Relaxed surfaces of TbMgGa3 (I-4m2)

Miller indices refer to the conventional cell with roughly a = 4.2 Å, c = 11.2 Å. A slab's termination, or an adsorbate's site, needn't be the most stable one. Unless it was free, the lattice is the bulk crystal's, which may come from another functional.

A (112) slab (18 Ga, 6 Mg and 6 Tb atoms), relaxed in r2SCAN:
30
Lattice="5.8908 0 0 0 6.3894 0 0 0 29.5605" pbc="T T F"
Ga 0.112 3.95 7.675
Mg 1.71 1.854 7.796
Ga 4.427 2.047 8.244
Tb 2.973 4.946 8.408
Ga 0.044 6.252 8.525
Ga 2.812 2.617 10.28
Mg 4.426 0.534 10.742
Ga 1.434 0.465 10.796
Tb 5.843 3.738 10.915
Ga 2.964 4.781 11.431
Ga 5.839 1.26 12.879
Tb 2.886 2.319 13.516
Mg 1.44 5.542 13.469
Ga 4.374 5.566 13.491
Ga 5.842 3.412 13.996
Ga 2.896 6.251 15.565
Tb 5.831 0.955 16.045
Ga 1.429 4.098 16.069
Mg 4.385 4.121 16.092
Ga 2.894 2.015 16.682
Ga 0.019 4.882 18.13
Tb 2.898 5.926 18.645
Mg 1.481 2.741 18.818
Ga 4.379 2.809 18.764
Ga 5.757 0.658 19.28
Ga 2.99 3.412 21.036
Tb 0.028 4.718 21.153
Ga 1.482 1.227 21.316
Mg 4.655 1.421 21.765
Ga 3.057 5.714 21.885

A (103) slab (18 Ga, 6 Mg and 6 Tb atoms), relaxed in r2SCAN with the first 10 atoms held:
30
Lattice="4.1655 0 0 -2.0827 8.4373 0 0 0 30.7758" pbc="T T F"
Mg 0 4.173 13.288
Ga 0 1.536 13.481
Tb 0 7.621 13.988
Ga 2.083 5.268 14.495
Ga 2.083 2.631 14.688
Mg 0 1.088 16.088
Ga 2.083 6.889 16.281
Tb 0 4.536 16.788
Ga 2.083 2.183 17.294
Ga 0 7.983 17.487
Mg 2.083 1.896 7.609
Ga 0 7.65 7.686
Tb 2.083 5.472 8.575
Ga 0 3.164 8.683
Ga 0 0.421 9.042
Mg 0 7.342 10.399
Ga 0 4.629 10.678
Tb 2.083 2.234 11.134
Ga 2.083 8.397 11.669
Ga 2.083 5.773 11.881
Mg 2.083 6.404 18.895
Ga 2.083 3.737 19.139
Tb 0 1.424 19.569
Ga 0 7.572 20.159
Ga 0 4.815 20.322
Mg 2.083 3.235 21.787
Tb 2.083 6.678 22.229
Ga 2.083 0.452 22.356
Ga 0 1.755 22.791
Ga 0 4.465 23.055

A (110) slab (30 Ga, 10 Mg and 10 Tb atoms), relaxed in r2SCAN:
50
Lattice="5.8908 0 0 0 11.34 0 0 0 30.1071" pbc="T T F"
Ga 0.141 4.477 7.801
Ga 5.75 6.863 7.801
Tb 2.945 5.67 8.003
Mg 1.741 2.625 8.755
Mg 4.149 8.715 8.755
Ga 4.437 2.975 9.095
Ga 1.454 8.365 9.095
Ga 0.097 1.238 10.34
Ga 5.794 10.102 10.34
Tb 2.945 0 10.688
Ga 2.869 4.437 10.692
Ga 3.022 6.903 10.692
Tb 0 5.67 10.788
Mg 4.491 2.811 12.01
Mg 1.4 8.529 12.01
Ga 1.456 2.805 12.07
Ga 4.435 8.535 12.07
Tb 0 0 13.484
Ga 2.984 1.22 13.52
Ga 2.907 10.12 13.52
Ga 5.875 4.451 13.629
Ga 0.015 6.889 13.629
Tb 2.945 5.67 13.662
Mg 1.506 2.835 15.054
Ga 4.422 2.835 15.054
Ga 1.468 8.505 15.054
Mg 4.385 8.505 15.054
Tb 2.945 0 16.445
Ga 5.875 1.219 16.478
Ga 0.015 10.121 16.478
Ga 2.984 4.45 16.587
Tb 0 5.67 16.623
Ga 2.907 6.89 16.587
Ga 1.456 2.865 18.037
Ga 4.435 8.475 18.037
Mg 4.491 2.859 18.097
Mg 1.4 8.481 18.097
Tb 0 0 19.319
Ga 2.869 1.233 19.415
Tb 2.945 5.67 19.419
Ga 3.022 10.107 19.415
Ga 0.097 4.432 19.768
Ga 5.794 6.908 19.768
Ga 4.437 2.695 21.012
Ga 1.454 8.645 21.012
Mg 1.741 3.045 21.353
Mg 4.149 8.295 21.353
Tb 2.945 0 22.104
Ga 0.141 1.193 22.306
Ga 5.75 10.147 22.306

A (116) slab (21 Ga, 7 Mg and 7 Tb atoms), relaxed in r2SCAN:
35
Lattice="5.8908 0 0 0 10.499 0 0 0 26.0761" pbc="T T F"
Ga 5.801 3.807 7.599
Mg 1.569 6.018 8.03
Ga 4.502 6.028 8.415
Tb 0.044 0.814 8.541
Ga 5.857 8.207 8.515
Ga 2.98 1.141 9.07
Mg 4.31 3.403 9.803
Tb 2.987 8.612 9.835
Ga 1.409 3.399 9.876
Ga 2.857 5.536 10.396
Ga 0.04 9.228 10.788
Mg 1.532 0.906 11.432
Ga 4.418 0.896 11.416
Tb 5.869 6.108 11.363
Ga 5.852 2.995 12.015
Ga 2.961 6.804 12.455
Tb 2.925 3.645 13.038
Ga 1.48 8.895 13.038
Mg 4.49 8.895 13.038
Ga 2.961 0.486 13.621
Ga 5.852 4.296 14.061
Mg 1.532 6.385 14.644
Tb 5.869 1.183 14.713
Ga 4.418 6.395 14.66
Ga 0.04 8.561 15.288
Ga 2.857 1.754 15.68
Ga 1.409 3.892 16.2
Tb 2.987 9.178 16.241
Mg 4.31 3.887 16.273
Ga 2.98 6.149 17.006
Tb 0.044 6.477 17.535
Ga 5.857 9.583 17.561
Ga 4.502 1.263 17.661
Mg 1.569 1.273 18.046
Ga 5.801 3.484 18.477
